Relaxed structures from a DFT study of the reaction SiH2Cl2(g) → SiH2Cl* + Cl* (dissociative adsorption) at two neighbouring top atoms (bare Si and bare Si) on otherwise H-covered 4H-SiC(0001)

They can include metastable forms and reference structures, such as a clean host or a free molecule. Learned potentials proposed many of the starting structures, and made any amorphous part.

A slab (C48Cl2H24Si49), relaxed in r2SCAN+rVV10 with the first 36 atoms held:
123
Lattice="10.6518 0 0 -5.3259 9.2247 0 0 0 27.5" pbc="T T F"
H 1.775 0 6
H 7.101 0 6
H -0.888 1.538 6
H 4.438 1.538 6
H 1.775 3.075 6
H 7.101 3.075 6
H -0.888 4.612 6
H 4.438 4.612 6
H -3.551 6.15 6
H 1.775 6.15 6
H -0.888 7.687 6
H 4.438 7.687 6
C 1.775 0 7.08
C 7.101 0 7.08
C -0.888 1.538 7.08
C 4.438 1.538 7.08
C 1.775 3.075 7.08
C 7.101 3.075 7.08
C -0.888 4.612 7.08
C 4.438 4.612 7.08
C -3.551 6.15 7.08
C 1.775 6.15 7.08
C -0.888 7.687 7.08
C 4.438 7.687 7.08
Si 3.551 0 7.707
Si 8.877 0 7.707
Si 0.888 1.538 7.707
Si 6.213 1.538 7.707
Si -1.775 3.075 7.707
Si 3.551 3.075 7.707
Si 0.888 4.612 7.707
Si 6.213 4.612 7.707
Si -1.775 6.15 7.707
Si 3.551 6.15 7.707
Si -4.438 7.687 7.707
Si 0.888 7.687 7.707
C 3.551 0 9.589
C 8.877 0 9.589
C 0.888 1.537 9.589
C 6.214 1.537 9.588
C -1.775 3.075 9.589
C 3.551 3.075 9.589
C 0.887 4.612 9.589
C 6.214 4.612 9.588
C -1.776 6.15 9.588
C 3.55 6.15 9.588
C -4.439 7.687 9.589
C 0.888 7.688 9.588
Si 0 0 10.223
Si 5.327 0 10.222
Si 2.663 1.537 10.224
Si 7.989 1.537 10.224
Si -0.001 3.075 10.223
Si 5.327 3.075 10.222
Si -2.663 4.612 10.224
Si 2.663 4.612 10.223
Si 5.325 6.148 10.221
Si -0.001 6.151 10.221
Si -2.663 7.687 10.223
Si 2.663 7.687 10.224
C 0 0.001 12.114
C 5.328 0 12.111
C 2.665 1.537 12.116
C 7.99 1.537 12.114
C 0 3.074 12.114
C 5.328 3.075 12.111
C -2.662 4.612 12.114
C 2.662 4.612 12.114
C 5.324 6.146 12.108
C -0.002 6.153 12.108
C -2.664 7.687 12.113
C 2.664 7.687 12.114
Si 8.877 0 12.743
Si 0.892 1.538 12.743
Si 6.214 1.537 12.74
Si -1.774 3.074 12.744
Si 3.551 3.076 12.74
Si 0.885 4.615 12.733
Si 6.214 4.612 12.741
Si 3.551 6.149 12.742
Si -1.776 6.15 12.742
Si 0.888 7.688 12.74
Si 6.212 7.685 12.734
Si -1.775 9.223 12.74
C 8.878 0 14.629
C 0.888 1.538 14.637
C 6.215 1.537 14.624
C -1.773 3.074 14.63
C 3.558 3.075 14.629
C 0.878 4.628 14.615
C 6.214 4.611 14.626
C 3.549 6.148 14.628
C -1.777 6.151 14.628
C 0.888 7.689 14.626
C 6.204 7.672 14.615
C -1.768 9.223 14.627
Si 7.101 0 15.245
Si 4.443 1.536 15.246
Si 1.77 3.092 15.213
Si 7.101 3.074 15.245
Si -0.89 4.614 15.249
Si 4.441 4.615 15.249
Si 7.1 6.147 15.247
Si 1.774 6.153 15.246
Si 4.437 7.685 15.249
Si -3.556 9.209 15.214
Si 9.762 1.537 15.257
Si -0.885 7.685 15.25
H 7.098 0.002 16.736
H 4.458 1.534 16.738
H 9.762 1.533 16.747
H 7.098 3.073 16.736
H -0.881 4.613 16.739
H 4.442 4.611 16.741
H 1.77 6.145 16.737
H 7.096 6.152 16.738
H -0.885 7.688 16.741
H 4.445 7.686 16.739
H 1.801 1.572 17.327
Si 1.881 1.464 18.805
H 3.16 1.978 19.324
Cl -3.627 8.721 19.315
Cl 0.352 2.553 19.601
